Relaxed structures from a DFT study of B on Ga's site next to a vacancy of Ga in GaN (P63mc)

They can include metastable forms, forms that only their symmetry keeps from distorting, and reference structures, such as a clean host or a free molecule. Many lattices were held, and may come from another functional. Learned potentials proposed many of the starting structures, and made any amorphous part.

A supercell with the defect (1 B, 34 Ga and 36 N atoms, charge -3), relaxed in r2SCAN:
71
Lattice="-7.9599 2.7574 5.1846 7.9599 -2.7574 5.1846 4.7759 8.2721 5.1846" pbc="T T T"
N -0.025 1.831 1.958
Ga 1.629 0.912 2.466
Ga -1.615 0.927 2.619
N 6.339 -1.839 4.548
N 1.563 0.912 4.501
N -3.043 3.617 4.478
N -1.652 0.902 4.573
N 4.792 0.907 4.57
N 0.044 3.677 4.56
N 3.216 3.721 4.565
Ga 3.166 1.842 5.148
Ga 4.759 -0.926 5.185
Ga -0.02 1.822 5.183
Ga 6.398 1.795 5.185
Ga -3.306 1.928 5.177
Ga -1.622 4.569 5.179
Ga 1.616 4.602 5.194
Ga 4.819 4.605 5.196
Ga 3.264 7.362 5.184
N 6.341 7.344 6.869
N 4.738 -0.942 7.142
N -3.191 1.838 7.135
N 3.153 1.825 7.136
N 6.383 1.84 7.127
N -1.574 4.584 7.149
N 1.587 4.605 7.138
N 4.795 4.578 7.136
N 7.96 4.602 7.143
N 0.003 7.374 7.15
N 3.183 7.352 7.14
N 0.02 1.813 7.155
N -4.77 4.605 7.293
Ga -4.77 6.402 7.748
Ga 4.806 6.439 7.721
Ga 7.914 6.471 7.696
Ga -1.597 0.925 7.778
Ga 4.762 0.93 7.815
Ga 7.963 0.908 7.79
Ga -3.219 3.702 7.753
Ga 0.015 3.655 7.781
Ga 3.185 3.661 7.835
Ga 6.373 3.665 7.792
Ga 9.561 3.681 7.777
Ga -1.592 6.424 7.767
Ga 1.593 6.433 7.797
Ga -0.049 9.219 7.832
Ga 1.616 0.858 7.908
N 0.032 3.607 9.738
N 6.395 3.681 9.747
N 9.593 3.697 9.739
N 3.179 3.858 9.686
N -1.576 6.401 9.723
N 7.939 6.448 9.673
N 4.802 6.458 9.687
N 1.407 0.505 9.771
N 1.534 6.496 9.75
N -3.003 9.236 9.819
N -0.257 9.316 9.808
Ga 6.36 7.374 10.349
B -1.656 10.134 10.325
Ga 0.081 1.726 10.37
Ga 1.616 4.579 10.368
Ga 4.75 4.581 10.357
Ga 7.975 4.619 10.365
Ga 3.188 7.337 10.362
Ga -0.057 7.427 10.373
N 1.585 4.608 12.334
N 4.789 4.62 12.337
N 3.211 7.339 12.339
N 6.368 7.343 12.278
Ga 4.826 6.449 13.019

A supercell with the defect (1 B, 34 Ga and 36 N atoms, charge -3), relaxed in HSE06:
71
Lattice="-7.9599 2.7574 5.1846 7.9599 -2.7574 5.1846 4.7759 8.2721 5.1846" pbc="T T T"
N -0.025 1.83 1.958
Ga 1.628 0.912 2.467
Ga -1.615 0.927 2.619
N 6.335 -1.84 4.547
N 1.564 0.911 4.507
N -3.023 3.605 4.471
N -1.648 0.899 4.572
N 4.795 0.906 4.575
N 0.049 3.677 4.559
N 3.217 3.724 4.571
Ga 3.167 1.842 5.147
Ga 4.758 -0.927 5.185
Ga -0.019 1.822 5.182
Ga 6.398 1.795 5.185
Ga -3.305 1.928 5.177
Ga -1.618 4.568 5.177
Ga 1.617 4.603 5.195
Ga 4.82 4.605 5.197
Ga 3.263 7.363 5.184
N 6.34 7.343 6.867
N 4.738 -0.944 7.142
N -3.192 1.838 7.135
N 3.154 1.825 7.14
N 6.385 1.841 7.127
N -1.575 4.585 7.149
N 1.584 4.606 7.138
N 4.797 4.579 7.136
N 7.961 4.602 7.143
N 0.002 7.373 7.15
N 3.182 7.352 7.14
N 0.017 1.815 7.155
N -4.77 4.605 7.323
Ga 4.805 6.439 7.719
Ga 7.915 6.47 7.693
Ga -1.597 0.925 7.776
Ga 4.764 0.928 7.814
Ga 7.964 0.907 7.789
Ga -3.218 3.701 7.757
Ga 0.014 3.655 7.78
Ga 3.185 3.663 7.833
Ga 6.374 3.666 7.79
Ga 9.561 3.68 7.775
Ga -4.769 6.404 7.753
Ga -1.592 6.424 7.766
Ga 1.592 6.434 7.796
Ga -0.051 9.218 7.83
Ga 1.614 0.855 7.906
N 0.033 3.607 9.738
N 6.395 3.681 9.746
N 9.593 3.697 9.738
N 3.181 3.882 9.678
N -1.576 6.402 9.723
N 7.939 6.448 9.673
N 1.533 6.5 9.749
N 4.804 6.463 9.686
N 1.395 0.5 9.766
N -3.003 9.235 9.82
N -0.259 9.315 9.808
Ga 6.361 7.375 10.349
B -1.661 10.126 10.324
Ga 0.078 1.722 10.368
Ga 1.616 4.58 10.366
Ga 4.751 4.585 10.355
Ga 7.974 4.619 10.363
Ga 3.188 7.338 10.36
Ga -0.058 7.426 10.371
N 1.587 4.607 12.334
N 4.79 4.62 12.339
N 3.21 7.339 12.34
N 6.368 7.341 12.277
Ga 4.826 6.45 13.018

A supercell with the defect (1 B, 34 Ga and 36 N atoms, charge -3), relaxed in PBEsol:
71
Lattice="-7.9599 2.7574 5.1846 7.9599 -2.7574 5.1846 4.7759 8.2721 5.1846" pbc="T T T"
N -0.025 1.83 1.957
Ga 1.63 0.912 2.465
Ga -1.615 0.928 2.619
N 6.337 -1.839 4.547
N 1.563 0.913 4.501
N -3.037 3.614 4.476
N -1.652 0.901 4.573
N 4.793 0.907 4.572
N 0.047 3.677 4.559
N 3.217 3.722 4.567
Ga 3.165 1.842 5.149
Ga 4.757 -0.927 5.185
Ga -0.021 1.822 5.183
Ga 6.398 1.794 5.185
Ga -3.307 1.927 5.178
Ga -1.619 4.567 5.178
Ga 1.618 4.603 5.195
Ga 4.819 4.604 5.197
Ga 3.265 7.362 5.184
N 6.34 7.344 6.86
N 4.737 -0.943 7.143
N -3.192 1.838 7.135
N 3.153 1.825 7.138
N 6.384 1.84 7.128
N -1.575 4.584 7.148
N 1.586 4.605 7.138
N 4.796 4.578 7.137
N 7.961 4.602 7.143
N 0.003 7.374 7.15
N 3.183 7.352 7.139
N 0.019 1.814 7.154
N -4.769 4.605 7.294
Ga 4.807 6.439 7.72
Ga 7.914 6.471 7.695
Ga -1.597 0.925 7.777
Ga 4.764 0.929 7.814
Ga 7.963 0.907 7.79
Ga -3.219 3.702 7.755
Ga 0.014 3.656 7.781
Ga 3.186 3.663 7.835
Ga 6.375 3.666 7.792
Ga 9.562 3.681 7.777
Ga -4.769 6.402 7.751
Ga -1.592 6.424 7.767
Ga 1.594 6.434 7.797
Ga -0.051 9.219 7.834
Ga 1.614 0.857 7.91
N 0.033 3.607 9.738
N 6.395 3.68 9.748
N 9.595 3.697 9.738
N 3.18 3.865 9.685
N -1.575 6.401 9.723
N 7.938 6.447 9.671
N 1.534 6.499 9.75
N 4.804 6.459 9.686
N 1.401 0.503 9.769
N -2.997 9.237 9.822
N -0.265 9.319 9.811
Ga 6.361 7.375 10.35
B -1.658 10.125 10.33
Ga 0.08 1.724 10.368
Ga 1.615 4.58 10.367
Ga 4.751 4.583 10.357
Ga 7.975 4.619 10.365
Ga 3.189 7.336 10.361
Ga -0.057 7.428 10.372
N 1.586 4.607 12.333
N 4.789 4.621 12.338
N 3.212 7.338 12.339
N 6.369 7.343 12.278
Ga 4.827 6.45 13.021

A supercell with the defect (1 B, 34 Ga and 36 N atoms, charge -3), relaxed in RPBE:
71
Lattice="-7.9599 2.7574 5.1846 7.9599 -2.7574 5.1846 4.7759 8.2721 5.1846" pbc="T T T"
N -0.024 1.831 1.957
Ga 1.638 0.913 2.45
Ga -1.614 0.93 2.62
N 6.343 -1.835 4.548
N 1.564 0.913 4.488
N -3.095 3.651 4.498
N -1.661 0.91 4.576
N 4.788 0.91 4.565
N 0.038 3.678 4.562
N 3.216 3.72 4.559
Ga 4.759 -0.924 5.185
Ga -0.02 1.82 5.181
Ga 3.163 1.842 5.151
Ga 6.397 1.792 5.184
Ga -3.318 1.941 5.177
Ga -1.632 4.567 5.178
Ga 1.616 4.602 5.195
Ga 4.818 4.605 5.195
Ga 3.27 7.365 5.183
N 6.342 7.341 6.853
N 4.737 -0.938 7.145
N -3.19 1.839 7.135
N 3.151 1.825 7.134
N 6.38 1.838 7.13
N -1.574 4.584 7.149
N 1.591 4.603 7.141
N 4.791 4.575 7.139
N 7.962 4.601 7.145
N 3.184 7.354 7.141
N 0.027 1.811 7.154
N -4.767 4.607 7.228
N 0.005 7.376 7.152
Ga -3.226 3.706 7.747
Ga -4.77 6.395 7.741
Ga 4.809 6.44 7.719
Ga 7.914 6.472 7.695
Ga -1.594 0.928 7.776
Ga 4.758 0.933 7.823
Ga 7.963 0.907 7.791
Ga 0.014 3.654 7.78
Ga 3.185 3.656 7.847
Ga 6.374 3.665 7.793
Ga 9.563 3.68 7.778
Ga -1.591 6.424 7.766
Ga 1.596 6.433 7.797
Ga -0.05 9.22 7.838
Ga 1.623 0.86 7.922
N 0.034 3.605 9.738
N 6.396 3.681 9.75
N 9.598 3.698 9.741
N 3.179 3.799 9.71
N -1.574 6.399 9.724
N 7.939 6.448 9.671
N 4.799 6.454 9.685
N 1.439 0.512 9.79
N 1.537 6.492 9.752
N -2.988 9.244 9.826
N -0.268 9.32 9.816
Ga 6.36 7.376 10.348
B -1.649 10.126 10.335
Ga 0.094 1.725 10.368
Ga 1.621 4.572 10.367
Ga 4.744 4.573 10.357
Ga 7.977 4.62 10.367
Ga 3.188 7.34 10.363
Ga -0.055 7.428 10.372
N 1.585 4.607 12.334
N 4.789 4.623 12.339
N 3.214 7.339 12.341
N 6.37 7.348 12.276
Ga 4.829 6.452 13.024
